Relaxed structures: Fd-3m LiZn(111) on Fddd TiSi2(010)

4 cells of LiZn(111) on 3 of TiSi2(010), with [1-10] along [30-1]; the film is strained by −1.0% and −3.7% in the plane and +0.9% along its normal. The learned potential PET-MAD placed the film on the substrate, for up to three pairs of terminations. DFT then relaxed up to 6 Å on each side of the interface, with the rest of the substrate held and the rest of the film rigid, and the same atoms of each slab alone.

The interface (32 Li, 36 Si, 18 Ti and 32 Zn atoms), relaxed in r2SCAN+rVV10:
118
Lattice="7.1659 4.2541 0 -7.1659 4.2541 0 0 0 40.32" pbc="T T F"
Si -1.204 2.115 7.423
Si -3.593 6.37 7.423
Si 1.184 6.37 7.423
Ti -7.161 4.252 7.956
Ti -2.383 4.252 7.956
Ti 2.394 4.252 7.956
Si -3.583 2.13 8.698
Si 1.194 2.13 8.698
Si -1.194 6.384 8.698
Si -4.775 4.255 9.102
Si 0.002 4.255 9.102
Si 4.779 4.255 9.102
Ti -1.197 2.128 10.03
Ti 3.581 2.128 10.03
Ti 1.192 6.383 10.03
Si -0.001 0.001 10.713
Si -2.389 4.255 10.713
Si 2.388 4.255 10.713
Si 1.191 2.126 11.27
Si -1.198 6.38 11.27
Si 3.579 6.38 11.27
Ti -4.777 4.255 12.003
Ti 0 4.255 12.003
Ti 4.777 4.255 12.003
Si -1.194 2.127 12.727
Si 3.583 2.127 12.727
Si 1.194 6.381 12.727
Si 0 0 13.349
Si -2.389 4.254 13.349
Si 2.389 4.254 13.349
Ti -3.578 2.13 14.107
Ti 1.195 2.117 14.08
Ti -1.2 6.383 14.11
Si 0.009 4.243 14.73
Si -4.784 4.253 14.787
Si 4.763 4.258 14.821
Si -1.186 2.113 15.385
Si 3.568 2.141 15.409
Si 1.18 6.37 15.36
Ti -2.385 4.261 16.076
Ti -0.023 8.49 16.149
Ti 2.388 4.261 16.232
Si 1.209 2.09 16.84
Si -3.546 2.148 16.887
Si -1.227 6.377 16.972
Si -0.081 4.258 17.246
Si -4.831 4.245 17.409
Si 4.804 4.209 17.471
Ti 1.2 6.307 18.025
Ti -1.089 2.114 18.108
Ti 3.517 2.101 18.196
Si -2.687 4.018 18.592
Si 0.045 8.379 18.842
Si 1.556 3.839 18.925
Li 3.607 5.453 19.245
Li -0.884 5.451 19.656
Li -4.744 3.659 19.956
Zn 1.421 1.693 20.164
Zn 4.924 3.425 20.278
Li -0.944 1.19 20.571
Zn 1.517 5.546 20.742
Zn -2.178 3.263 20.769
Zn -3.295 5.507 21.03
Zn 0.203 7.596 21.349
Zn 0.187 3.475 21.502
Zn 3.865 5.543 21.744
Li 2.692 3.364 21.936
Li -4.495 3.411 22.442
Li -0.97 5.541 22.39
Li -0.886 1.379 22.685
Li 1.536 1.331 22.995
Li 5.045 3.442 23.086
Li -2.121 3.469 23.272
Li 1.499 5.476 23.262
Zn -3.297 5.59 24.105
Zn 0.306 7.697 24.088
Zn 0.315 3.397 24.169
Zn 3.908 5.555 24.239
Zn -0.824 1.297 25.016
Zn -4.407 3.424 25.016
Zn 2.759 3.424 25.016
Zn -0.824 5.551 25.016
Li 1.564 1.298 25.902
Li -2.019 3.425 25.902
Li 5.147 3.425 25.902
Li 1.564 5.552 25.902
Li 0.367 3.424 26.783
Li -3.216 5.551 26.783
Li 3.95 5.551 26.783
Li 0.367 7.678 26.783
Zn -0.827 1.297 27.669
Zn -4.41 3.425 27.669
Zn 2.756 3.425 27.669
Zn -0.827 5.551 27.669
Zn 1.582 1.298 28.573
Zn -2.001 3.425 28.573
Zn 5.165 3.425 28.573
Zn 1.582 5.552 28.573
Li 0.405 3.426 29.314
Li -3.178 5.553 29.314
Li 3.988 5.553 29.314
Li 0.405 7.68 29.314
Li -0.774 1.298 30.298
Li -4.357 3.425 30.298
Li 2.809 3.425 30.298
Li -0.774 5.552 30.298
Zn 1.621 1.297 31.3
Zn -1.962 3.424 31.3
Zn 5.204 3.424 31.3
Zn 1.621 5.551 31.3
Zn 0.449 3.424 31.813
Zn -3.135 5.551 31.813
Zn 4.031 5.551 31.813
Zn 0.449 7.678 31.813
Li -0.727 1.302 33.02
Li -4.31 3.429 33.02
Li 2.856 3.429 33.02
Li -0.727 5.556 33.02

The strained slab of Fd-3m LiZn(111) alone (32 Li and 32 Zn atoms), relaxed in r2SCAN+rVV10:
64
Lattice="7.1659 4.2541 0 -7.1659 4.2541 0 0 0 26.88" pbc="T T F"
Li -0.999 1.272 6.685
Li -4.582 3.398 6.685
Li 2.585 3.399 6.685
Li -0.998 5.527 6.685
Zn 1.403 1.272 7.892
Zn -2.179 3.4 7.891
Zn 4.986 3.4 7.893
Zn 1.403 5.526 7.893
Zn 0.272 3.399 8.463
Zn -3.311 5.527 8.463
Zn 3.855 5.527 8.463
Zn 0.272 7.653 8.463
Li -0.936 1.272 9.465
Li -4.519 3.401 9.465
Li 2.647 3.4 9.465
Li -0.936 5.527 9.466
Li 1.446 1.274 10.404
Li -2.137 3.4 10.403
Li 5.03 3.4 10.405
Li 1.447 5.528 10.404
Zn 0.264 3.401 11.147
Zn -3.319 5.527 11.147
Zn 3.847 5.528 11.148
Zn 0.264 7.655 11.147
Zn -0.872 1.274 12.113
Zn -4.455 3.401 12.113
Zn 2.711 3.401 12.113
Zn -0.872 5.528 12.113
Li 1.517 1.274 12.999
Li -2.066 3.401 12.999
Li 5.1 3.401 12.999
Li 1.517 5.528 12.999
Li 0.32 3.401 13.88
Li -3.263 5.528 13.88
Li 3.903 5.528 13.88
Li 0.32 7.655 13.88
Zn -0.874 1.274 14.766
Zn -4.457 3.401 14.766
Zn 2.708 3.401 14.766
Zn -0.874 5.528 14.766
Zn 1.535 1.275 15.669
Zn -2.048 3.402 15.669
Zn 5.118 3.402 15.669
Zn 1.535 5.529 15.669
Li 0.358 3.402 16.41
Li -3.225 5.529 16.41
Li 3.941 5.529 16.41
Li 0.358 7.656 16.41
Li -0.821 1.274 17.395
Li -4.404 3.401 17.395
Li 2.762 3.401 17.395
Li -0.821 5.528 17.395
Zn 1.574 1.274 18.396
Zn -2.009 3.401 18.396
Zn 5.157 3.401 18.396
Zn 1.574 5.528 18.396
Zn 0.401 3.401 18.91
Zn -3.182 5.528 18.91
Zn 3.984 5.528 18.91
Zn 0.401 7.655 18.91
Li -0.774 1.278 20.117
Li -4.357 3.405 20.117
Li 2.808 3.405 20.117
Li -0.774 5.533 20.117
